Relaxed surfaces of Sr7Au5 (C2/m)

Miller indices refer to the conventional cell with roughly a = 15.3 Å, b = 4.2 Å, c = 25.2 Å, beta = 96.3°. A slab's termination, or an adsorbate's site, needn't be the most stable one. Unless it was free, the lattice is the bulk crystal's, which may come from another functional.

A (001) slab (10 Au and 14 Sr atoms), relaxed in r2SCAN with the first 12 atoms held:
24
Lattice="4.2805 0 0 -2.1403 7.55 0 0 0 37.2322" pbc="T T F"
Au 0 6.244 12.904
Au 2.14 1.618 13.609
Sr 0 3.674 14.989
Sr 2.14 7.203 15.178
Au 2.14 1.709 16.558
Au 2.14 4.632 17.263
Sr 0 6.675 18.655
Sr 0 2.666 18.825
Au 2.14 4.705 20.258
Au 0 0.089 20.939
Sr 2.14 2.078 22.182
Sr 0 5.681 22.467
Sr 2.14 5.204 7.76
Sr 2.14 1.266 7.978
Au 0 3.246 9.225
Au 0 6.199 9.885
Sr 0 0.668 11.333
Sr 2.14 4.21 11.514
Sr 0 0.496 25.751
Sr 2.14 4.107 26.038
Au 0 6.042 27.357
Au 2.14 1.488 27.963
Sr 0 3.427 29.289
Sr 2.14 7.05 29.471

A (20-3) slab (20 Au and 28 Sr atoms), relaxed in r2SCAN with the first 12 atoms held:
48
Lattice="4.2805 0 0 2.1403 31.6731 0 0 0 28.0924" pbc="T T F"
Au 4.281 19.489 13.177
Au 4.281 14.729 13.293
Au 4.281 9.995 13.453
Au 4.281 5.248 13.592
Sr 4.281 30.456 13.682
Sr 2.14 21.835 13.751
Sr 2.14 17.109 13.918
Sr 4.281 25.861 13.872
Sr 2.14 12.382 14.081
Sr 2.14 7.646 14.222
Sr 2.14 3.05 14.41
Au 2.14 28.213 14.443
Sr 4.281 3.757 7.573
Sr 2.14 31.43 8.146
Au 2.14 2.194 9.112
Sr 2.14 23.84 10.353
Au 4.281 30.799 10.513
Sr 2.14 19.404 10.647
Sr 2.14 14.654 10.802
Sr 2.14 9.938 10.935
Sr 2.14 5.261 10.965
Sr 2.14 28.438 11.003
Sr 4.281 1.514 11.303
Au 4.281 21.816 11.38
Au 4.281 17.055 11.498
Au 4.281 12.308 11.646
Au 4.281 7.564 11.813
Au 2.14 25.887 16.254
Sr 4.281 19.402 16.513
Sr 4.281 14.784 16.578
Sr 4.281 10.057 16.734
Sr 4.281 5.345 16.889
Sr 4.281 0.56 17.022
Sr 4.281 28.183 17.086
Au 2.14 17.171 17.316
Sr 4.281 23.837 17.28
Au 2.14 12.414 17.38
Au 2.14 2.98 17.617
Au 2.14 7.721 17.556
Au 2.14 14.778 19.018
Au 2.14 10.102 19.191
Au 2.14 5.388 19.328
Au 2.14 0.635 19.38
Sr 4.281 16.949 19.772
Sr 4.281 12.451 19.899
Sr 4.281 7.771 20.045
Sr 4.281 3.042 20.131
Sr 2.14 30.396 20.529

A (10-1) slab (20 Au and 28 Sr atoms), relaxed in r2SCAN with the first 24 atoms held:
48
Lattice="4.2805 0 0 0 27.72 0 0 0 30.6272" pbc="T T F"
Sr 0 2.262 12.398
Au 2.14 4.677 12.452
Au 2.14 12.008 12.481
Sr 0 14.466 12.577
Au 0 23.606 13.098
Sr 2.14 26.025 13.149
Au 2.14 7.419 13.658
Sr 0 9.885 13.757
Sr 2.14 21.58 14.325
Sr 2.14 17.256 14.535
Au 2.14 2.814 14.818
Sr 0 5.291 14.916
Sr 2.14 12.809 15.711
Au 0 15.286 15.809
Sr 0 0.844 16.092
Sr 0 24.24 16.302
Sr 2.14 8.215 16.871
Au 0 10.681 16.969
Sr 0 19.795 17.478
Au 2.14 22.214 17.529
Sr 2.14 3.634 18.05
Au 0 6.092 18.146
Au 0 13.423 18.175
Sr 2.14 15.838 18.23
Sr 0 20.139 7.613
Sr 0 16.007 8.927
Au 2.14 18.517 9.139
Sr 2.14 27.19 9.365
Sr 0 11.387 10.061
Au 2.14 13.882 10.221
Sr 2.14 23.04 10.521
Au 0 25.464 10.822
Sr 0 6.825 11.201
Au 2.14 9.289 11.397
Au 2.14 16.619 11.374
Sr 0 19.105 11.427
Au 0 8.811 19.23
Sr 2.14 26.715 19.2
Au 0 1.481 19.253
Sr 2.14 11.275 19.427
Au 2.14 20.356 19.805
Sr 0 22.78 20.106
Au 0 4.218 20.407
Sr 2.14 6.713 20.566
Sr 0 18.63 21.262
Au 0 27.303 21.488
Sr 2.14 2.093 21.7
Sr 2.14 25.681 23.014
